Relaxed structures: amorphous Ga37Sn30Si22Zn11 oxide

A learned potential made each cell by melting and quenching, and DFT then relaxed it at 0 K.

A cell of the glass, with its volume free (Ga14O63Si8Sn11Zn4), relaxed in r2SCAN+rVV10:
100
Lattice="10.766 0 0 0 10.766 0 0 0 10.766" pbc="T T T"
Sn 5.689 0.98 0.018
O 3.197 6.915 0.005
O 1.417 2.843 0.213
Si 10.726 9.98 0.28
O 3.801 1.232 0.429
Zn 1.126 6.895 0.439
O 6.718 2.691 0.534
O 1.314 0.105 0.687
Si 9.405 5.247 0.669
O 4.953 4.76 1.075
O 6.758 10.58 1.108
O 9.853 6.692 1.414
O 9.627 9.678 1.395
Ga 3.662 5.91 1.531
O 5.648 7.845 1.588
O 3.803 9.361 1.599
O 1.86 5.49 1.72
O 9.272 4.299 1.923
Ga 2.399 10.424 2.064
Ga 8.251 10.715 2.066
Sn 6.006 3.627 2.204
Si 4.543 8.332 2.728
O 1.314 9.156 2.788
O 5.143 1.94 2.904
O 9.16 1.241 2.996
Si 9.63 6.713 3.058
O 3.718 6.981 3.081
O 2.551 1.077 3.186
Ga 9.319 3.041 3.239
O 0.464 3.008 3.301
O 8.084 6.301 3.335
Sn 1.545 4.59 3.423
O 7.394 3.377 3.567
O 9.736 8.244 3.648
Si 3.754 2.031 3.741
O 3.328 3.6 3.679
O 7.427 10.352 3.776
O 5.631 5.286 3.921
O 10.746 5.869 3.884
Si 0.376 9.067 4.079
O 4.656 9.208 4.116
Zn 0.882 1.39 4.237
Si 6.986 6.017 4.509
Zn 7.809 8.636 4.505
O 10.672 10.533 4.633
Zn 5.78 0.191 4.814
Sn 8.769 0.627 5.15
O 2.308 5.422 5.125
O 4.095 1.359 5.203
O 9.432 2.62 5.153
Ga 4.191 5.413 5.207
O 6.588 7.396 5.186
O 1.186 8.214 5.17
Ga 6.8 3.277 5.398
O 7.619 4.974 5.63
O 6.977 1.51 5.758
Ga 4.251 8.767 5.947
Sn 0.77 6.5 5.994
O 8.392 9.606 6.05
O 1.431 1.97 6.066
O 5.117 3.969 6.096
O 9.564 7.006 6.161
O 4.158 6.958 6.432
O 10.667 4.781 6.524
O 2.736 9.777 6.579
O 5.476 10 6.621
Sn 2.96 0.996 6.931
Sn 10.494 2.814 6.917
Ga 8.89 5.384 6.967
O 9.516 1.065 7.117
Ga 8.795 8.272 7.313
O 8.707 3.676 7.803
O 1.59 7.083 7.791
O 10.455 9.179 7.768
Ga 4.724 3.633 7.905
O 8.111 6.645 8.138
Ga 6.39 10.389 8.148
O 4.189 1.915 8.164
O 3.362 4.739 8.34
Sn 1.566 9.126 8.33
Sn 3.525 6.636 8.441
Ga 9.414 10.606 8.422
O 0.728 3.086 8.58
O 7.93 9.471 8.585
O 1.955 0.378 8.682
O 6.244 4.266 8.832
O 3.406 8.595 8.929
O 6.857 1.313 9.041
Ga 6.88 5.988 9.311
O 5.438 7.068 9.329
Sn 7.768 3.087 9.512
O 5.32 10.073 9.669
O 10.133 0.252 9.974
Si 0.23 3.417 10.069
Ga 2.217 1.356 10.283
O 0.675 8.628 10.341
O 9.502 2.836 10.396
O 10.719 5.062 10.43
O 8.008 5.246 10.594
Sn 4.673 8.459 10.634

A cell of the glass, with its volume free (Ga14O63Si8Sn11Zn4), relaxed in r2SCAN+rVV10:
100
Lattice="10.7855 0 0 0 10.7855 0 0 0 10.7855" pbc="T T T"
O 7.64 5.736 0.04
Ga 0.69 7.775 0.132
Si 6.284 1.581 0.18
O 2.371 0.981 0.593
O 0.683 9.541 0.585
Sn 9.357 4.952 0.697
O 9.849 7.059 0.668
O 7.568 0.942 0.87
Ga 1.617 2.796 0.948
Ga 9.419 1.34 1.199
O 2.016 6.975 1.244
O 5.192 2.059 1.35
O 0.492 4.554 1.438
Sn 4.204 0.189 1.519
O 4.747 7.324 1.466
O 8.972 3.137 1.563
Ga 7.446 9.839 1.592
O 2.932 4.003 1.685
O 3.113 9.34 1.827
O 6.076 4.707 1.946
Si 3.292 7.751 1.991
Ga 4.661 3.661 2.099
O 7.564 7.861 2.051
O 0.37 1.928 2.182
Zn 1.417 10.697 2.215
Ga 1.931 5.426 2.43
O 9.077 10.56 2.419
Sn 6.219 6.531 2.534
Zn 9.396 7.299 2.615
O 5.856 10.247 2.583
O 9.127 5.397 2.738
O 3.122 0.971 3.049
Sn 10.268 3.696 3.176
O 3.014 6.894 3.395
O 0.607 9.648 3.507
Si 9.894 10.055 3.766
O 4.436 3.174 3.885
O 1.191 4.597 3.963
O 9.142 8.59 4.143
Si 3.59 1.78 4.36
O 7.58 1.77 4.44
O 5.858 6.886 4.438
Ga 5.668 10.154 4.528
O 0.059 6.788 4.729
O 4.152 9.179 4.674
O 9.737 0.355 4.939
O 7.082 4.539 4.877
O 4.968 1.087 4.962
O 9.889 3.003 4.972
Sn 6.104 2.895 5.094
Si 8.955 1.722 5.31
O 2.384 2.214 5.306
Sn 3.962 7.368 5.259
Si 9.677 7.655 5.397
O 3.406 5.452 5.556
O 7.099 9.899 5.586
Sn 1.388 5.64 5.74
Ga 6.841 5.969 5.942
O 8.527 6.745 6.086
O 2.202 7.502 6.521
O 10.179 8.634 6.554
O 5.09 3.317 6.723
O 3.226 0.143 6.943
O 8.543 1.649 6.897
O 5.41 6.828 6.875
Ga 7.33 10.747 7.148
O 0.022 5.414 7.224
Sn 2.43 1.944 7.278
Zn 4.057 4.959 7.34
O 2.161 4.071 7.428
O 7.449 5.079 7.774
Ga 9.115 5.812 7.891
O 6.07 0.996 7.96
O 5.587 9.23 8.006
Si 9.757 8.9 8.084
O 0.822 1.167 8.169
O 8.783 10.178 8.185
Si 5.275 7.686 8.311
Ga 2.184 8.138 8.312
Zn 9.656 1.288 8.449
Ga 5.403 2.756 8.474
Sn 4.39 10.738 8.531
O 9.075 7.54 8.735
O 3.793 7.309 8.751
O 0.418 9.161 8.778
O 3.747 1.922 8.866
O 4.893 4.538 9.046
Sn 1.016 4.811 8.978
Ga 6.515 5.237 9.416
O 1.254 6.786 9.395
O 6.363 7.136 9.357
O 2.817 9.706 9.374
O 9.826 4.786 9.498
Sn 1.163 0.047 9.898
O 6.624 2.751 9.927
O 1.514 3.254 9.987
O 10.19 1.069 10.325
Ga 8.003 7.6 10.417
O 5.285 0.259 10.528
O 7.835 9.333 10.689

A cell of the glass, with its volume free (Ga14O63Si8Sn11Zn4), relaxed in r2SCAN+rVV10:
100
Lattice="10.8052 0 0 0 10.8052 0 0 0 10.8052" pbc="T T T"
Ga 10.078 0.454 0.121
Sn 7.001 0.619 0.211
O 10.116 9.294 0.248
O 9.93 4.022 0.308
O 7.362 2.64 0.382
O 2.518 0.582 0.573
O 6.988 9.476 0.81
Sn 5.273 8.482 1.012
Sn 2.463 9.473 1.034
O 5.341 4.825 1.055
Sn 10.152 5.833 1.088
Ga 6.874 6.047 1.102
O 3.415 7.642 1.147
O 8.625 7.067 1.383
O 8.767 0.281 1.522
Ga 8.638 8.977 1.61
O 0.16 1.436 1.737
Sn 1.973 2.296 1.659
O 3.189 3.885 1.719
O 1.144 5.675 1.912
O 6.069 1.132 2.035
Ga 6.665 2.922 2.155
O 7.537 4.729 2.344
O 4.278 9.721 2.309
Si 4.471 4.56 2.435
O 6.129 7.325 2.435
O 1.366 8.65 2.435
Ga 2.327 7.017 2.564
Ga 9.541 1.201 2.949
O 3.276 1.514 3.06
O 8.364 2.622 3.208
O 9.889 4.921 3.215
O 3.934 5.909 3.189
O 5.309 3.516 3.332
O 8.745 9.138 3.423
Sn 4.889 0.347 3.492
Si 8.48 4.219 3.583
O 1.424 3.198 3.696
Ga 0.848 4.922 3.669
Ga 5.229 7.131 4.054
O 1.634 6.409 4.321
O 10.017 0.656 4.57
Si 8.081 8.499 4.731
O 8.224 6.873 4.767
O 6.101 0.968 4.871
Sn 2.731 2.193 4.866
O 6.475 8.799 4.856
O 3.913 8.106 5.008
O 7.93 4.413 5.081
O 3.423 0.247 5.241
O 5.805 6.018 5.372
Si 7.36 5.819 5.689
Ga 2.409 7.319 5.685
O 1.065 8.676 5.914
O 1.273 1.4 5.988
Si 10.363 1.376 5.96
O 9.997 2.929 5.99
O 8.938 8.858 6.133
O 3.459 3.318 6.271
Zn 5.265 8.638 6.412
Si 6.321 0.892 6.48
O 10.435 5.966 6.492
Sn 1.935 10.37 6.502
Ga 10.369 7.744 6.702
O 7.89 0.724 6.793
O 10.447 0.218 7.153
O 5.694 2.23 7.176
Ga 10.133 4.311 7.208
O 5.554 10.418 7.187
O 7.646 5.909 7.288
O 2.407 6.775 7.4
Si 4.213 2.713 7.616
O 3.083 9.547 7.878
Sn 8.756 10.13 7.927
O 5.09 7.496 7.985
O 3.379 1.33 8.118
O 0.926 3.917 8.124
Zn 2.444 5.008 8.204
O 10.337 8.651 8.407
O 9.265 3.434 8.644
O 4.112 3.864 8.718
O 7.576 8.745 8.696
Sn 6.855 6.932 8.817
Ga 4.541 10.617 8.76
Sn 3.307 7.737 9
Zn 2.21 1.407 9.617
O 8.566 0.384 9.696
O 0.269 1.305 9.663
Ga 0.18 3.214 9.672
O 2.892 6.026 9.847
O 5.474 0.899 9.861
Si 0.037 8.303 9.933
O 1.615 8.737 10.047
Ga 8.268 3.804 10.1
O 7.638 5.495 10.146
O 10.629 6.746 10.201
O 4.181 9.287 10.17
O 1.884 3.13 10.596
Zn 3.721 4.481 10.597
O 5.909 7.099 10.578

A cell of the glass, with its volume free (Ga14O65Si9Sn11Zn4), relaxed in r2SCAN+rVV10:
103
Lattice="10.8477 0 0 0 10.8477 0 0 0 10.8477" pbc="T T T"
Si 1.192 2.778 0.008
Si 8.394 4.69 0.125
Sn 1.539 7.212 0.075
O 2.257 9.188 0.071
O 1.065 1.224 0.526
Si 3.578 9.998 0.682
O 8.695 6.156 0.765
O 4.866 9.042 0.889
O 5.172 2.799 1.176
O 1.219 3.79 1.223
O 9.208 3.808 1.228
O 7.742 8.907 1.596
O 5.207 6.459 1.661
O 1.872 7.127 2.023
O 10.84 10.17 1.955
Zn 9.469 2.132 2.135
O 3.063 10.61 2.157
Ga 9.469 5.581 2.429
Sn 5.957 8.216 2.354
Ga 1.299 0.513 2.595
Ga 4.559 3.535 2.68
O 3.227 4.769 2.719
Ga 3.516 6.567 2.767
O 8.62 0.269 2.877
O 9.939 7.364 2.914
O 5.866 0.397 2.961
O 0.311 2.023 3.119
O 7.604 2.508 3.062
Sn 9.277 9.197 3.109
O 3.247 2.274 3.186
Sn 1.549 3.665 3.219
O 0.223 5.171 3.359
O 7.99 5.215 3.437
Si 7.285 0.944 3.503
O 4.334 8.052 3.575
Ga 0.794 7.104 3.72
Sn 4.077 0.566 3.883
O 7.206 8.202 3.885
Si 7.297 3.895 3.963
O 5.695 3.977 4.018
O 0.651 9.002 4.172
O 2.058 0.313 4.427
O 2.501 6.646 4.553
O 7.383 0.827 5.121
O 9.09 9.152 5.207
O 4.645 9.962 5.204
O 1.977 3.794 5.311
Si 1.309 9.968 5.286
O 7.896 3.435 5.411
Ga 6.994 7.41 5.503
O 4.756 1.751 5.61
O 0.207 6.701 5.604
Sn 3.8 7.976 5.665
O 5.362 6.666 5.795
O 2.356 9.221 6.245
Ga 7.896 10.286 6.221
Sn 1.658 5.531 6.254
Ga 9.699 7.674 6.302
O 0.248 10.687 6.268
Ga 6.553 2.33 6.437
Zn 3.279 2.8 6.413
O 8.296 6.419 6.387
O 7.04 8.771 6.809
Sn 4.524 10.778 7.033
O 6.268 4.28 7.097
O 3.165 6.564 7.08
Sn 8.225 4.471 7.209
O 10.152 4.627 7.332
O 6.365 0.659 7.407
Ga 4.954 5.613 7.351
O 4.567 8.948 7.746
Si 10.51 10.168 7.696
O 8.97 10.81 7.67
O 3.249 1.25 7.771
O 8.018 2.506 7.816
O 3.873 4.126 7.761
O 10.3 8.545 7.783
O 1.395 4.748 8.14
Ga 6.252 8.444 8.515
O 5.598 6.625 8.804
Si 10.701 4.609 8.907
O 0.592 10.706 8.879
Sn 7.731 0.955 9.07
Ga 2.887 4.68 9.185
O 5.456 2.534 9.426
O 8.938 4.731 9.403
Ga 3.826 1.728 9.467
O 7.754 7.919 9.603
O 6.577 10.178 9.578
O 0.097 3.182 9.72
O 0.192 5.958 9.88
Zn 9.421 7.131 9.93
O 2.652 3.023 10.086
O 3.125 6.09 10.335
O 9.115 10.718 10.42
O 3.903 0.31 10.513
Zn 5.218 6.308 10.624
Ga 7.828 9.405 10.706
O 7.528 1.957 10.816
Si 6.196 2.895 10.815
O 6.773 4.46 10.815
O 10.703 8.298 10.792
Sn 0.241 10.263 10.765

A cell of the glass, with its volume free (Ga14O65Si8Sn12Zn4), relaxed in r2SCAN+rVV10:
103
Lattice="10.9801 0 0 0 10.9801 0 0 0 10.9801" pbc="T T T"
O 5.145 1.926 0.142
Si 5.346 9.343 0.068
O 2.956 5.4 0.246
O 7.906 7.616 0.334
O 10.839 7.531 0.539
O 4.872 7.901 0.517
O 9.08 4.52 0.837
Si 1.165 8.305 0.935
Sn 9.698 10.748 0.92
O 8.261 1.122 0.997
Ga 1.208 1.4 1.051
Ga 10.392 5.899 1.151
O 1.426 3.254 1.26
O 0.658 9.862 1.267
Sn 6.394 1.23 1.421
O 5.806 10.152 1.443
O 2.634 0.59 1.9
O 6.649 3.256 1.914
Si 8.148 7.99 1.907
O 8.675 9.505 2.041
O 10.689 1.058 2.395
Ga 8.273 3.902 2.35
O 9.243 6.934 2.437
O 1.928 8.1 2.43
Ga 2.031 9.953 2.74
O 0.075 5.237 2.782
O 6.773 7.783 2.837
Sn 1.695 4.042 3.087
O 5.454 1.342 3.195
Ga 5.584 9.256 3.332
Ga 5.521 3.34 3.402
O 3.518 3.062 3.459
O 3.864 9.921 3.488
Sn 3.552 1.021 3.696
O 9.238 2.992 3.669
O 8.012 5.227 3.698
Si 10.424 1.84 3.817
O 5.146 5.151 3.751
Zn 2.877 7.272 3.921
Ga 9.989 6.207 4.026
O 0.824 2.64 4.175
O 2.314 5.481 4.257
O 1.66 10.952 4.266
Sn 6.472 6.4 4.501
O 4.774 7.744 4.648
O 6.727 9.957 4.605
O 10.814 7.709 4.671
O 6.708 3.048 4.813
O 9.924 0.878 5.01
Ga 8.268 4.013 5.231
Zn 3.81 4.81 5.181
O 7.764 7.672 5.54
O 3.687 1.025 5.711
O 9.721 5.33 5.681
O 2.142 7.787 5.874
Si 7.212 9.188 5.931
Si 0.512 8.085 6.055
Sn 2.029 10.857 6.21
Zn 5.853 2.278 6.304
O 7.15 5.36 6.276
O 4.283 3.481 6.474
O 0.437 9.676 6.48
Sn 8.792 0.787 6.609
O 4.48 6.04 6.612
Sn 4.073 7.965 6.741
O 8.536 9.762 6.693
O 8.648 2.869 6.779
O 6.831 0.793 6.943
O 5.895 8.984 6.949
Sn 8.727 6.459 7.109
O 3.346 9.806 7.333
O 1.572 1.431 7.367
Ga 3.169 2.351 7.432
O 10.525 7.631 7.379
Zn 5.292 10.758 7.573
O 10.049 0.462 8.102
O 6.359 3.434 8.058
Sn 4.884 4.768 8.103
Si 7.948 3.439 8.173
Ga 10.366 9.566 8.282
O 4.349 1.253 8.35
O 8.785 4.855 8.492
O 7.997 7.557 8.588
O 3.114 3.845 8.679
O 3.528 7.648 8.69
Ga 0.621 1.122 9.058
O 1.079 10.125 9.063
O 0.431 3.046 9.164
Ga 2.67 9.203 9.281
O 8.426 2.556 9.441
O 5.384 5.804 9.622
Si 7.951 8.455 9.911
O 9.284 9.455 9.92
O 6.591 9.397 9.97
Ga 3.973 1.072 10.135
Sn 9.812 3.805 10.071
O 4.122 10.162 10.23
O 2.243 1.675 10.307
Sn 1.946 3.976 10.337
Ga 3.964 6.712 10.418
O 0.228 5.145 10.551
O 10.784 1.056 10.811
O 2.305 8.197 10.809

A cell of the glass, with its volume free (Ga14O64Si8Sn11Zn5), relaxed in r2SCAN+rVV10:
102
Lattice="10.7812 0 0 0 10.7812 0 0 0 10.7812" pbc="T T T"
O 8.006 5.589 0.137
Zn 6.125 5.984 0.228
O 6.515 9.278 0.279
O 4.599 7.099 0.396
O 9.725 8.793 0.444
O 10.306 0.969 0.52
O 2.377 1.103 0.605
Ga 5.397 10.77 0.676
Si 5.599 2.979 0.787
Ga 9.448 6.823 0.839
O 1.965 6.309 1.065
Sn 8.732 3.982 1.259
O 10.317 5.191 1.308
Ga 9.483 10.36 1.432
O 6.809 3.535 1.742
O 4.431 2.536 1.751
Sn 0.933 1.595 1.916
Sn 3.544 7.164 2.147
O 1.732 3.508 2.197
O 8.234 7.387 2.229
O 9.767 2.605 2.303
O 7.943 10.5 2.297
Sn 6.799 8.878 2.384
O 5.239 10.267 2.399
Ga 1.041 5.281 2.52
O 0.233 10.479 2.501
O 2.615 8.857 2.632
O 5.42 7.432 2.849
O 0.125 7.061 2.897
Sn 3.345 2.922 3.312
O 8.444 4.946 3.297
O 2.327 1.198 3.354
Zn 3.622 10.531 3.35
O 2.791 5.829 3.478
Sn 0.742 8.867 3.5
Ga 9.237 6.687 3.723
Zn 6.629 4.317 3.942
Sn 9.494 3.233 4.188
O 0.173 4.67 4.186
O 9.574 8.865 4.187
O 4.818 1.96 4.425
O 7.031 8.787 4.451
O 10.585 1.71 4.678
O 7.652 2.975 4.845
O 5.31 5.367 4.751
Zn 5.816 7.289 4.834
O 2.978 3.644 5.129
Si 8.382 9.426 5.118
O 1.526 8.591 5.239
Zn 6.626 1.423 5.266
O 3.604 10.4 5.311
Sn 3.458 5.614 5.52
O 3.964 7.707 5.538
O 8.149 0.194 5.551
O 9.51 6.47 5.576
Si 2.984 8.995 5.834
Ga 0.132 5.29 5.952
Sn 3.734 1.836 6.177
Ga 0.192 1.67 6.427
O 1.797 5.674 6.637
O 6.766 7.021 6.655
O 8.634 8.886 6.665
O 5.491 1.301 6.846
O 0.097 3.658 6.846
O 0.204 10.589 6.873
O 1.964 1.81 6.993
Ga 8.609 7.036 7.177
O 2.642 9.232 7.408
Ga 8.775 10.68 7.441
O 4.405 5.93 7.47
O 9.362 1.68 7.629
O 3.696 3.527 7.666
Si 5.71 6.798 7.829
O 9.044 5.438 7.939
Si 1.174 9.772 7.892
Sn 1.727 3.796 8.055
O 0.225 8.523 8.329
O 6.549 3.253 8.494
O 7.055 10.767 8.485
O 5.425 8.227 8.628
Ga 5.849 1.459 8.66
Ga 4.997 4.311 8.676
Ga 7.982 4.477 9.016
O 6.347 5.799 8.964
O 3.968 1.347 9.105
O 8.447 7.961 9.07
O 9.497 10.296 9.228
O 1.591 10.669 9.201
Ga 7.033 9.151 9.316
O 1.907 5.197 9.444
Sn 10.067 1.656 9.492
O 0.96 2.625 9.462
Si 9.935 8.625 9.56
O 2.299 7.826 9.749
Ga 3.995 8.294 9.881
Si 2.872 0.538 9.98
O 10.671 6.964 10.14
O 8.809 3.158 10.153
Si 1.507 6.515 10.243
O 3.932 10.052 10.477
O 5.116 4.201 10.596
O 6.051 1.585 10.757
